Relaxed structures from a DFT study of interstitial H in amorphous Ga-Zn oxide (Ga:Zn = 5:1)

They can include metastable forms and reference structures, such as a clean host or a free molecule. Learned potentials proposed many of the starting structures, and made any amorphous part.

A periodic cell (Ga60HO102Zn12, charge +1), relaxed in r2SCAN:
175
Lattice="12.8936 0 0 0 12.8936 0 0 0 12.8936" pbc="T T T"
O 5.967 0.192 0.025
O 11.935 2.509 0.107
O 2.091 2.966 0.058
O 9.356 1.089 0.225
O 0.436 5.003 0.226
Ga 7.509 1.182 0.259
O 3.543 5.583 0.331
O 3.711 11.777 0.255
O 1.021 0.027 0.39
Zn 7.197 7.558 0.379
O 0.212 7.551 0.474
Ga 5.297 5.024 0.598
Ga 12.256 9.366 0.624
O 3.443 8.761 0.691
Zn 10.095 12.256 0.837
Ga 2.143 4.581 0.923
O 11.566 11.09 1
Zn 2.166 1.374 1.188
O 10.676 8.379 1.227
O 7.872 9.318 1.174
O 8.519 4.003 1.341
O 11.026 5.857 1.352
Ga 4.858 12.544 1.425
O 6.06 6.504 1.453
O 0.855 10.115 1.559
O 5.466 3.595 1.674
Ga 12.833 6.301 1.845
Ga 0.211 11.894 1.779
H 4.45 2.026 1.936
Ga 12.144 2.197 1.896
O 3.932 1.192 2.052
O 7.246 1.419 2.12
Ga 2.425 9.335 2.076
O 11.628 0.441 2.263
Ga 7.139 3.282 2.317
Ga 9.949 4.67 2.265
O 8.847 11.876 2.335
O 1.452 5.261 2.502
O 0.986 2.241 2.587
Ga 8.498 10.101 2.743
O 11.217 3.462 2.863
Ga 10.469 7.507 2.946
O 5.559 11.948 2.976
Ga 5.749 6.771 3.187
O 1.915 7.934 3.152
O 3.355 10.372 3.236
Ga 8.023 0.254 3.355
O 9.473 5.976 3.504
O 12.238 7.18 3.473
O 1.133 12.398 3.464
Ga 2.517 6.278 3.595
O 9.635 8.956 3.683
O 4.236 5.813 3.781
O 5.948 8.461 3.836
Zn 5.113 10.158 3.862
Ga 11.088 0.305 4.014
Ga 1.044 1.209 4.135
O 7.53 3.563 4.073
O 9.452 1.175 4.201
Ga 5.039 0.224 4.335
O 7.892 10.535 4.471
Zn 11.909 3.439 4.646
Ga 0.623 8.03 4.618
Zn 2.234 11.049 4.616
O 6.552 6.114 4.715
O 0.57 9.903 4.71
O 6.887 0.209 4.834
O 4.804 2.035 4.764
O 12.243 1.486 4.898
Zn 8.347 5.307 4.955
O 1.677 6.513 5.197
O 10.988 11.812 5.151
Ga 6.441 2.725 5.269
O 3.812 12.272 5.39
Ga 9.122 9.405 5.491
Ga 4.843 5.468 5.588
Ga 6.409 8.001 5.621
O 1.941 1.84 5.661
Ga 12.077 10.455 5.731
Ga 9.401 2.166 5.774
O 10.248 3.778 5.76
O 5.881 10.01 6.013
Ga 7.2 11.501 5.989
O 12.79 4.343 6.089
O 3.169 4.45 6.054
Ga 3.629 2.662 6.162
O 8.154 7.949 6.197
O 10.853 9.129 6.165
O 5.612 3.966 6.429
Ga 1.5 5.2 6.439
O 7.729 2.42 6.494
O 3.003 9.762 6.514
O 5.016 7.055 6.553
O 0.364 8.094 6.627
O 8.147 5.271 6.921
O 8.694 10.733 6.872
Ga 11.221 4.732 7.041
O 10.656 6.485 7.132
Zn 11.105 12.71 7.051
O 9.693 1.033 7.219
Ga 3.748 12.689 7.194
Ga 1.143 1.44 7.32
Ga 4.624 9.88 7.371
O 12.322 11.235 7.408
O 6.798 12.743 7.384
Ga 11.619 8.036 7.465
Ga 1.885 8.699 7.46
O 4.061 1.57 7.588
O 1.929 12.646 7.611
Ga 8.859 6.767 7.738
Ga 6.916 4.262 7.816
O 12.361 1.123 8.003
Ga 8.002 1.208 7.998
O 1.087 5.376 8.21
O 2.809 7.315 8.2
O 4.605 11.494 8.284
O 1.777 2.7 8.51
Ga 4.66 6.965 8.45
Ga 0.838 11.489 8.536
O 5.324 8.685 8.645
Ga 8.621 10.058 8.553
O 11.486 4.259 8.825
O 5.938 5.533 8.831
O 8.88 8.288 8.825
O 7.282 2.794 8.917
O 1.457 9.808 8.931
Ga 6.299 12.13 9.075
Ga 0.448 3.858 9.191
O 11.912 8.389 9.192
Zn 3.375 1.904 9.536
O 8.964 5.819 9.497
O 7.1 10.522 9.47
O 8.074 0.246 9.634
Ga 2.051 6.224 9.562
O 10.04 10.806 9.601
Ga 12.287 0.943 9.836
O 5.522 0.582 10.086
O 3.798 6.052 10.134
Ga 10.434 5.007 10.204
O 0.443 12.343 10.171
O 4.728 3.112 10.315
Ga 6.361 2.197 10.409
Ga 5.145 4.869 10.401
Ga 10.96 9.343 10.378
Ga 5.791 9.365 10.37
O 12.851 2.538 10.521
Zn 8.448 7.342 10.603
Ga 9.389 12.292 10.555
O 10.698 0.74 10.737
O 1.001 4.893 10.698
Ga 1.051 9.262 10.662
O 1.482 7.462 10.904
O 3.019 0.527 10.999
O 4.316 8.541 11.181
O 5.102 10.923 11.157
O 9.807 3.734 11.377
O 11.315 6.266 11.358
O 7.138 8.631 11.511
O 2.1 10.507 11.525
O 9.776 8.642 11.611
O 12.37 9.583 11.579
Ga 4.659 12.664 11.554
Ga 1.68 12.308 11.667
Ga 0.216 6.383 11.824
O 6.18 5.172 11.886
Ga 10.379 2.129 12.007
O 7.254 2.547 11.955
Ga 0.482 3.363 12.08
O 8.898 11.506 12.147
Zn 3.49 7.241 12.233
Ga 3.773 10.032 12.25
Zn 8.117 4.425 12.274
Ga 8.438 9.774 12.35
O 8.623 6.403 12.519
Ga 10.337 7.038 12.825

A periodic cell (Ga60HO102Zn12, charge +1), relaxed in HSE06:
175
Lattice="12.8936 0 0 0 12.8936 0 0 0 12.8936" pbc="T T T"
O 5.97 0.216 0.018
O 2.072 2.987 0.043
O 11.928 2.51 0.109
O 9.348 1.087 0.206
O 0.427 5.013 0.216
O 3.725 11.797 0.245
Ga 7.509 1.2 0.25
O 3.547 5.585 0.334
O 1.034 0.022 0.385
Zn 7.207 7.559 0.393
O 0.21 7.556 0.466
Ga 5.3 5.037 0.609
Ga 12.24 9.377 0.612
O 3.426 8.784 0.709
Zn 10.076 12.253 0.834
Ga 2.134 4.597 0.901
O 11.565 11.107 0.973
Zn 2.148 1.401 1.174
O 10.685 8.376 1.217
O 7.894 9.32 1.185
O 8.522 4.011 1.347
O 11.026 5.869 1.361
Ga 4.84 12.616 1.409
O 6.045 6.523 1.467
O 0.82 10.113 1.565
O 5.478 3.605 1.671
Ga 12.834 6.313 1.836
Ga 0.203 11.903 1.764
H 4.447 2.091 1.883
Ga 12.131 2.202 1.897
O 3.926 1.262 1.994
O 7.265 1.425 2.119
Ga 2.381 9.331 2.076
O 11.626 0.447 2.262
Ga 7.145 3.286 2.316
Ga 9.949 4.679 2.27
O 8.864 11.868 2.363
O 1.453 5.278 2.478
O 0.971 2.246 2.585
Ga 8.53 10.092 2.754
O 11.211 3.469 2.86
Ga 10.488 7.505 2.938
O 5.512 11.978 2.952
Ga 5.721 6.778 3.2
O 1.922 7.937 3.175
O 3.313 10.387 3.207
Ga 8.039 0.262 3.355
O 9.479 5.989 3.501
O 12.252 7.185 3.465
O 1.115 12.405 3.456
Ga 2.501 6.271 3.599
O 9.683 8.96 3.678
Zn 5.102 10.147 3.666
O 4.218 5.817 3.796
O 5.884 8.464 3.855
Ga 11.088 0.309 4.009
Ga 1.033 1.21 4.125
O 7.516 3.598 4.064
O 9.456 1.181 4.2
Ga 5.08 0.194 4.384
O 7.873 10.447 4.47
Ga 0.626 8.029 4.63
Zn 2.229 11.061 4.608
Zn 11.898 3.438 4.651
O 6.526 6.135 4.719
O 0.576 9.899 4.739
O 6.916 0.109 4.824
O 4.834 2.011 4.782
O 12.24 1.491 4.884
Zn 8.326 5.368 4.954
O 11.007 11.823 5.15
O 1.661 6.493 5.196
Ga 6.431 2.792 5.269
O 3.822 12.264 5.405
Ga 9.13 9.354 5.487
Ga 4.833 5.487 5.602
Ga 6.388 8.046 5.643
O 1.932 1.821 5.659
Ga 12.072 10.456 5.737
Ga 9.393 2.168 5.773
O 10.256 3.764 5.775
O 3.17 4.428 6.041
Ga 7.216 11.439 5.992
Ga 3.617 2.638 6.143
O 12.789 4.345 6.092
O 5.931 9.957 6.11
O 8.156 7.903 6.166
O 10.867 9.113 6.156
O 5.614 3.995 6.441
Ga 1.503 5.181 6.437
O 7.709 2.373 6.455
O 5.018 7.056 6.58
O 0.377 8.085 6.634
O 3.017 9.761 6.559
O 8.152 5.255 6.927
O 8.715 10.69 6.864
Ga 11.223 4.726 7.042
Zn 11.114 12.726 7.038
O 10.657 6.476 7.133
O 9.696 1.045 7.215
Ga 3.739 12.672 7.205
Ga 1.155 1.428 7.331
Ga 4.632 9.872 7.413
O 12.316 11.235 7.411
O 6.823 12.705 7.377
Ga 11.627 8.022 7.455
Ga 1.886 8.701 7.478
O 4.035 1.559 7.577
O 1.924 12.632 7.616
Ga 8.862 6.751 7.74
Ga 6.911 4.277 7.833
O 12.374 1.111 8.009
Ga 8 1.191 7.975
O 1.121 5.354 8.211
O 2.806 7.321 8.22
O 4.612 11.499 8.296
O 1.766 2.685 8.525
Ga 4.655 6.963 8.473
Ga 0.823 11.488 8.542
Ga 8.613 10.043 8.552
O 5.305 8.677 8.693
O 11.498 4.269 8.825
O 8.827 8.27 8.815
O 7.284 2.783 8.888
O 5.945 5.536 8.852
O 1.423 9.806 8.942
Ga 6.311 12.125 9.068
Ga 0.452 3.859 9.193
O 11.874 8.37 9.183
Zn 3.382 1.915 9.537
O 8.977 5.815 9.499
O 7.1 10.518 9.471
O 8.086 0.244 9.62
Ga 2.054 6.222 9.568
O 10.028 10.791 9.604
Ga 12.292 0.946 9.841
O 5.546 0.576 10.085
O 3.801 6.043 10.126
Ga 10.439 5.002 10.202
O 0.456 12.355 10.174
O 4.75 3.113 10.301
Ga 6.378 2.194 10.389
Ga 5.147 4.87 10.414
Ga 10.963 9.342 10.374
Ga 5.799 9.366 10.396
O 12.837 2.547 10.523
Ga 9.388 12.286 10.548
Zn 8.454 7.343 10.602
O 10.703 0.731 10.735
O 0.991 4.902 10.694
Ga 1.065 9.265 10.678
O 1.479 7.462 10.905
O 3.037 0.525 10.992
O 4.339 8.545 11.231
O 5.11 10.922 11.17
O 9.816 3.728 11.372
O 11.311 6.26 11.363
O 7.149 8.638 11.527
O 2.112 10.512 11.529
Ga 4.674 12.664 11.544
O 9.782 8.641 11.609
O 12.373 9.58 11.569
Ga 1.699 12.314 11.664
Ga 0.208 6.391 11.818
O 7.262 2.551 11.936
O 6.175 5.168 11.899
Ga 10.382 2.122 11.998
Ga 0.462 3.375 12.078
O 8.903 11.497 12.139
Zn 8.127 4.424 12.275
Zn 3.485 7.263 12.273
Ga 3.78 10.047 12.266
Ga 8.449 9.769 12.355
O 8.626 6.409 12.523
Ga 10.339 7.036 12.822

A periodic cell (Ga60HO102Zn12, charge +1), relaxed in r2SCAN:
175
Lattice="12.8936 0 0 0 12.8936 0 0 0 12.8936" pbc="T T T"
O 0.499 4.856 0.126
O 9.33 1.071 0.166
Ga 7.492 1.252 0.169
O 11.906 2.379 0.17
O 3.509 5.591 0.242
O 3.774 11.828 0.219
O 2.13 2.805 0.258
O 1.07 0.037 0.444
O 0.318 7.479 0.442
Zn 7.288 7.613 0.443
Ga 5.313 5.169 0.523
Ga 12.297 9.34 0.624
O 3.476 8.853 0.677
Zn 10.113 12.269 0.805
Ga 2.192 4.519 0.906
O 11.569 11.05 0.991
O 10.75 8.315 1.219
O 7.967 9.373 1.176
O 8.543 4.024 1.321
O 11.11 5.754 1.275
O 5.942 6.714 1.386
Ga 5.025 12.482 1.4
Zn 2.273 1.241 1.507
O 0.887 10.107 1.55
O 5.514 3.829 1.662
Ga 12.836 6.295 1.837
Ga 0.191 11.884 1.787
O 7.197 1.486 1.974
Ga 12.096 2.133 1.974
Ga 2.483 9.42 2.113
O 11.571 0.382 2.248
Ga 9.975 4.672 2.248
Ga 7.125 3.326 2.289
O 3.937 0.71 2.388
O 1.476 5.303 2.432
O 9.039 11.973 2.466
O 6.198 11.711 2.58
O 0.903 2.174 2.728
Ga 8.495 10.224 2.749
O 11.163 3.412 2.905
Ga 10.458 7.574 2.971
Ga 7.642 0.161 3.221
Ga 5.755 6.811 3.163
O 2.017 8.005 3.178
O 3.497 10.5 3.168
O 9.489 6.022 3.445
O 12.251 7.251 3.419
Zn 5.338 10.238 3.522
O 1.103 12.358 3.471
Ga 2.523 6.295 3.568
O 9.599 9.029 3.679
Ga 10.684 0.102 3.842
O 4.242 5.869 3.788
O 6.004 8.506 3.816
Ga 4.541 0.62 4.114
O 7.489 3.557 4.064
O 9.16 1.089 4.154
Ga 0.838 1.101 4.256
O 6.389 0.668 4.537
O 7.885 10.698 4.499
Ga 0.64 8.068 4.585
Zn 2.315 11.062 4.602
O 4.484 2.384 4.697
Zn 11.858 3.302 4.695
O 6.584 6.16 4.674
O 0.623 9.927 4.702
O 11.971 1.284 4.921
Zn 8.345 5.27 4.903
O 10.861 11.667 5.042
O 1.554 6.471 5.095
Ga 6.324 2.581 5.154
O 3.696 12.405 5.319
Ga 9.203 9.454 5.503
Ga 9.27 2.218 5.604
Ga 4.875 5.468 5.559
Ga 6.465 8.02 5.597
O 1.785 1.886 5.702
O 10.187 3.81 5.7
Ga 12.099 10.495 5.693
O 12.752 4.261 6.099
O 5.967 9.908 6.14
Ga 7.193 11.358 6.088
Ga 3.515 2.795 6.208
O 3.135 4.586 6.155
O 8.221 7.975 6.168
O 10.926 9.123 6.169
O 7.647 2.455 6.445
O 5.615 3.976 6.372
Ga 1.412 5.229 6.402
O 5.046 7.079 6.517
O 3.022 9.862 6.509
O 0.411 8.118 6.603
Zn 11.291 0.115 6.739
O 8.191 5.286 6.877
O 8.749 10.7 6.902
Ga 11.182 4.688 7.033
O 9.739 1.144 7.068
Ga 3.758 12.751 7.134
O 10.69 6.47 7.152
O 12.416 11.452 7.25
O 6.867 12.774 7.222
Ga 1.187 1.523 7.416
Ga 1.879 8.805 7.435
Ga 4.631 9.885 7.394
Ga 11.68 8.001 7.454
O 4.049 1.636 7.552
Ga 6.953 4.211 7.693
Ga 8.877 6.766 7.724
O 1.997 12.756 7.754
Ga 8.098 1.254 7.904
O 12.388 1.253 8.042
O 1.008 5.511 8.149
O 2.842 7.489 8.228
O 4.682 11.56 8.191
Ga 4.716 6.924 8.366
O 1.83 2.833 8.537
Ga 0.815 11.589 8.532
Ga 8.686 10.043 8.574
O 5.265 8.695 8.726
O 11.505 4.238 8.832
O 6.053 5.534 8.76
O 8.856 8.269 8.849
O 7.353 2.791 8.868
O 1.417 9.897 8.914
Ga 6.377 12.197 8.952
Ga 0.486 3.964 9.219
O 11.964 8.414 9.181
O 7.127 10.571 9.413
O 8.144 0.21 9.49
Zn 3.399 1.952 9.516
O 9.001 5.819 9.498
Ga 2.078 6.301 9.48
O 10.085 10.786 9.62
Ga 12.295 1.031 9.855
O 3.862 6.047 9.922
O 5.582 0.582 10.025
Ga 10.468 5.01 10.197
O 0.418 12.405 10.198
Ga 6.388 2.227 10.33
O 4.771 3.147 10.272
Ga 5.219 4.907 10.321
H 3.795 8.345 10.334
Ga 5.909 9.432 10.342
Ga 10.976 9.308 10.385
Ga 9.432 12.314 10.51
O 0.047 2.602 10.579
O 1.14 5.055 10.598
Zn 8.451 7.311 10.619
Ga 1.018 9.306 10.631
O 10.688 0.807 10.703
O 3.046 0.536 10.944
O 1.592 7.548 10.939
O 5.046 10.869 11.119
O 4.275 8.449 11.167
O 11.374 6.282 11.327
O 9.856 3.783 11.42
O 7.149 8.674 11.52
O 2.088 10.552 11.498
Ga 4.685 12.683 11.489
O 9.792 8.618 11.614
O 12.372 9.567 11.594
Ga 1.688 12.378 11.681
O 6.215 5.266 11.819
Ga 0.288 6.304 11.786
O 7.298 2.606 11.856
Ga 10.353 2.152 12.018
O 8.93 11.524 12.103
Ga 0.514 3.12 12.26
Zn 8.121 4.454 12.269
Ga 8.502 9.793 12.34
Ga 3.732 10.139 12.268
Zn 3.162 7.325 12.408
O 8.646 6.428 12.544
O 5.974 0.239 12.803
Ga 10.394 6.982 12.817

A periodic cell (Ga60HO102Zn12, charge +1), relaxed in HSE06:
175
Lattice="12.8936 0 0 0 12.8936 0 0 0 12.8936" pbc="T T T"
O 9.325 1.068 0.141
O 0.497 4.859 0.116
Ga 7.495 1.264 0.159
O 11.906 2.376 0.169
O 3.793 11.83 0.213
O 2.122 2.821 0.254
O 3.511 5.595 0.253
O 1.085 0.032 0.441
O 0.314 7.482 0.435
Zn 7.287 7.616 0.447
Ga 5.312 5.174 0.532
Ga 12.288 9.353 0.619
O 3.464 8.862 0.678
Zn 10.099 12.272 0.817
Ga 2.183 4.531 0.896
O 11.575 11.066 0.973
O 10.76 8.316 1.215
O 7.977 9.373 1.182
O 8.549 4.037 1.326
O 11.114 5.77 1.282
O 5.942 6.717 1.398
Ga 5.029 12.503 1.393
Zn 2.273 1.257 1.5
O 0.871 10.107 1.553
O 5.527 3.838 1.666
Ga 12.836 6.318 1.838
Ga 0.191 11.891 1.775
O 7.218 1.499 1.961
Ga 12.091 2.137 1.972
Ga 2.463 9.413 2.108
Ga 9.98 4.683 2.246
O 11.564 0.389 2.253
Ga 7.134 3.334 2.288
O 3.937 0.717 2.385
O 1.471 5.318 2.418
O 9.012 11.969 2.464
O 6.181 11.725 2.581
O 0.898 2.179 2.72
Ga 8.497 10.225 2.758
O 11.166 3.423 2.894
Ga 10.464 7.575 2.967
Ga 7.648 0.179 3.213
Ga 5.73 6.821 3.169
O 2.006 8.004 3.18
O 3.476 10.488 3.157
O 9.498 6.027 3.443
O 12.252 7.264 3.419
Zn 5.32 10.234 3.479
O 1.086 12.371 3.463
Ga 2.507 6.296 3.57
O 9.604 9.026 3.673
O 4.225 5.88 3.796
O 5.964 8.508 3.834
Ga 10.716 0.144 3.868
Ga 4.55 0.626 4.105
O 7.486 3.567 4.061
Ga 0.837 1.113 4.246
O 9.17 1.096 4.156
O 6.391 0.694 4.511
O 7.881 10.666 4.509
Ga 0.639 8.075 4.591
Zn 2.302 11.083 4.574
O 4.484 2.383 4.697
Zn 11.851 3.324 4.691
O 6.563 6.167 4.67
O 0.623 9.93 4.723
O 11.981 1.313 4.907
Zn 8.325 5.291 4.9
Ga 6.325 2.588 5.144
O 1.546 6.473 5.095
O 10.891 11.703 5.056
O 3.699 12.41 5.305
Ga 9.199 9.412 5.499
Ga 9.265 2.221 5.61
Ga 4.868 5.466 5.56
Ga 6.452 8.017 5.606
O 1.777 1.878 5.702
O 10.193 3.801 5.715
Ga 12.094 10.498 5.7
O 12.749 4.286 6.091
O 3.13 4.574 6.141
O 8.216 7.946 6.149
O 10.934 9.111 6.143
Ga 7.214 11.313 6.107
Ga 3.502 2.784 6.192
O 5.987 9.879 6.188
O 7.64 2.442 6.437
O 5.616 3.977 6.363
Ga 1.416 5.229 6.399
O 5.047 7.064 6.532
O 3.031 9.858 6.548
O 0.417 8.116 6.611
Zn 11.274 0.095 6.766
O 8.184 5.278 6.881
O 8.769 10.658 6.905
Ga 11.187 4.69 7.034
O 9.737 1.15 7.068
Ga 3.745 12.739 7.12
O 10.686 6.467 7.154
O 6.894 12.748 7.212
O 12.399 11.429 7.273
Ga 1.192 1.506 7.418
Ga 11.678 7.998 7.44
Ga 4.636 9.88 7.42
O 4.018 1.625 7.538
Ga 1.88 8.802 7.453
Ga 6.942 4.206 7.689
Ga 8.876 6.747 7.733
O 1.986 12.732 7.735
Ga 8.097 1.247 7.896
O 12.397 1.229 8.047
O 1.041 5.492 8.15
O 2.842 7.488 8.243
O 4.692 11.57 8.177
Ga 4.718 6.922 8.377
O 1.816 2.811 8.549
Ga 0.806 11.583 8.537
Ga 8.681 10.026 8.582
O 11.52 4.248 8.83
O 6.044 5.52 8.764
O 8.793 8.25 8.842
O 5.253 8.69 8.753
O 7.345 2.78 8.852
O 1.388 9.888 8.926
Ga 6.382 12.198 8.941
Ga 0.493 3.965 9.221
O 11.918 8.4 9.167
O 7.121 10.57 9.402
O 8.153 0.204 9.48
Zn 3.404 1.957 9.514
O 9.019 5.815 9.501
Ga 2.086 6.298 9.488
O 10.072 10.774 9.625
Ga 12.305 1.032 9.859
O 3.868 6.048 9.929
O 5.601 0.576 10.026
Ga 10.478 5.005 10.198
O 0.437 12.415 10.199
Ga 6.392 2.226 10.32
O 4.78 3.146 10.264
Ga 5.219 4.904 10.327
H 3.823 8.338 10.346
Ga 10.983 9.313 10.387
Ga 5.919 9.436 10.352
Ga 9.432 12.31 10.509
O 0.042 2.606 10.583
O 1.133 5.064 10.594
Zn 8.463 7.312 10.622
O 10.698 0.797 10.699
Ga 1.037 9.309 10.651
O 3.063 0.533 10.946
O 1.594 7.547 10.945
O 5.05 10.867 11.122
O 4.285 8.452 11.183
O 11.373 6.276 11.334
O 9.866 3.774 11.413
O 7.156 8.686 11.529
O 2.102 10.558 11.502
Ga 4.699 12.68 11.486
O 9.799 8.623 11.614
O 12.38 9.564 11.588
Ga 1.705 12.383 11.679
O 7.301 2.607 11.842
O 6.207 5.255 11.828
Ga 0.284 6.308 11.784
Ga 10.361 2.144 12.008
O 8.938 11.515 12.097
Ga 0.506 3.125 12.261
Zn 8.13 4.452 12.27
Ga 8.51 9.79 12.347
Ga 3.74 10.144 12.273
Zn 3.169 7.33 12.413
O 8.652 6.437 12.544
O 5.978 0.252 12.801
Ga 10.398 6.984 12.816

A periodic cell (Ga60HO102Zn12, charge +1), relaxed in r2SCAN:
175
Lattice="12.8936 0 0 0 12.8936 0 0 0 12.8936" pbc="T T T"
O 5.972 0.189 0.002
O 11.939 2.523 0.141
O 9.329 1.153 0.161
Ga 7.476 1.253 0.197
O 2.1 2.931 0.198
O 0.46 5.01 0.238
O 3.773 11.722 0.169
O 3.521 5.603 0.311
O 1.097 0.054 0.449
Zn 7.196 7.661 0.352
O 0.133 7.595 0.475
Ga 5.305 5.169 0.587
O 3.294 8.757 0.632
Ga 12.178 9.433 0.616
Zn 10.08 12.379 0.799
Ga 2.163 4.593 0.967
O 11.503 11.17 0.959
O 7.89 9.444 1.183
O 10.604 8.452 1.301
Zn 2.283 1.362 1.408
O 8.547 4.109 1.35
O 11.048 5.905 1.367
O 5.964 6.729 1.411
Ga 4.877 12.458 1.408
O 0.716 10.147 1.607
O 5.513 3.876 1.776
Ga 0.154 11.965 1.772
Ga 12.147 2.254 1.935
Ga 12.823 6.373 1.884
O 7.272 1.558 2.006
Ga 2.283 9.33 2
O 11.592 0.502 2.261
O 3.884 0.8 2.347
Ga 7.149 3.396 2.322
Ga 9.959 4.75 2.299
O 8.884 12.028 2.34
O 1.432 5.325 2.512
O 0.964 2.279 2.676
Ga 8.525 10.271 2.709
O 11.218 3.528 2.895
O 5.638 11.748 2.919
Ga 10.417 7.617 3.001
O 3.215 10.467 3.064
Ga 5.756 6.791 3.18
O 1.901 7.976 3.18
Ga 7.963 0.443 3.312
O 9.458 6.078 3.527
O 12.196 7.303 3.497
Zn 4.916 9.993 3.529
O 0.996 12.438 3.509
Ga 2.509 6.314 3.612
H 6.725 11.391 3.719
O 4.23 5.887 3.816
O 9.482 9.095 3.785
O 5.959 8.5 3.855
Ga 11.034 0.308 4.004
Ga 4.716 0.476 4.011
O 7.559 3.569 4.097
Ga 0.979 1.241 4.215
O 9.417 1.206 4.212
O 7.556 11.07 4.269
O 6.577 0.72 4.524
Zn 2.21 11.162 4.529
O 4.574 2.252 4.712
Zn 11.914 3.461 4.676
O 6.573 6.151 4.698
Ga 0.626 8.074 4.659
O 0.624 9.941 4.788
O 12.155 1.488 4.951
Zn 8.334 5.278 4.976
O 10.976 11.806 5.144
Ga 6.379 2.571 5.16
O 1.61 6.506 5.177
O 3.752 12.346 5.252
Ga 4.85 5.456 5.592
Ga 6.425 7.971 5.644
Ga 9.297 9.191 5.638
O 1.877 1.911 5.71
Ga 9.355 2.263 5.734
O 10.238 3.857 5.75
Ga 12.125 10.527 5.774
O 12.798 4.334 6.133
Ga 7.17 11.342 6.094
Ga 3.598 2.752 6.19
O 3.162 4.547 6.17
O 8.202 7.842 6.201
O 11.016 9.073 6.194
O 6.035 9.852 6.179
O 5.621 3.947 6.369
O 7.687 2.446 6.478
Ga 1.477 5.256 6.485
O 3.095 9.741 6.514
O 5.048 7.037 6.569
O 0.447 8.08 6.676
O 8.757 10.604 6.75
O 8.171 5.255 6.953
Zn 11.214 12.883 6.98
Ga 11.235 4.716 7.08
Ga 3.753 12.721 7.061
O 9.739 1.129 7.168
O 10.706 6.483 7.205
O 6.893 12.724 7.258
Ga 1.194 1.489 7.386
Ga 4.67 9.853 7.421
O 12.339 11.335 7.426
Ga 11.737 7.982 7.544
Ga 1.96 8.724 7.475
O 4.046 1.585 7.564
O 1.961 12.676 7.615
Ga 6.893 4.211 7.742
Ga 8.895 6.717 7.8
Ga 8.053 1.248 7.946
O 12.405 1.207 8.054
O 4.671 11.554 8.147
O 1.02 5.443 8.246
O 2.832 7.303 8.21
Ga 4.678 6.93 8.454
Ga 8.678 10.06 8.527
O 1.814 2.763 8.561
Ga 0.876 11.531 8.556
O 5.31 8.654 8.705
O 5.933 5.495 8.809
O 8.982 8.303 8.815
O 7.308 2.794 8.896
O 11.486 4.248 8.869
O 1.49 9.842 8.925
Ga 6.318 12.159 9.002
Ga 0.462 3.89 9.24
O 12.002 8.427 9.253
O 7.112 10.525 9.331
O 8.105 0.22 9.529
Zn 3.404 1.9 9.528
O 8.983 5.851 9.55
Ga 2.061 6.238 9.581
O 10.064 10.829 9.573
Ga 12.334 0.973 9.878
O 5.565 0.602 10.04
Ga 10.46 5.033 10.239
O 3.812 6.079 10.165
O 0.487 12.376 10.2
O 4.73 3.137 10.306
Ga 6.359 2.237 10.368
Ga 5.163 4.889 10.41
Ga 5.851 9.383 10.362
Ga 10.986 9.388 10.384
Ga 9.42 12.341 10.511
O 12.889 2.568 10.579
Zn 8.51 7.391 10.634
O 10.712 0.792 10.718
O 1.048 4.93 10.721
Ga 1.031 9.286 10.651
O 1.509 7.496 10.935
O 3.059 0.543 10.997
O 5.071 10.945 10.984
O 4.498 8.517 11.317
O 9.811 3.785 11.411
O 11.33 6.301 11.378
O 7.235 8.726 11.489
O 2.112 10.516 11.499
Ga 4.7 12.665 11.511
O 12.375 9.667 11.59
O 9.844 8.693 11.655
Ga 1.741 12.329 11.717
Ga 0.235 6.386 11.847
O 7.234 2.619 11.911
O 6.204 5.253 11.877
Ga 10.4 2.182 12.004
O 8.911 11.574 12.098
Ga 0.528 3.336 12.159
Zn 3.428 7.247 12.19
Ga 3.786 10.016 12.202
Zn 8.115 4.486 12.291
Ga 8.508 9.846 12.361
O 8.633 6.484 12.547
Ga 10.361 7.072 12.868
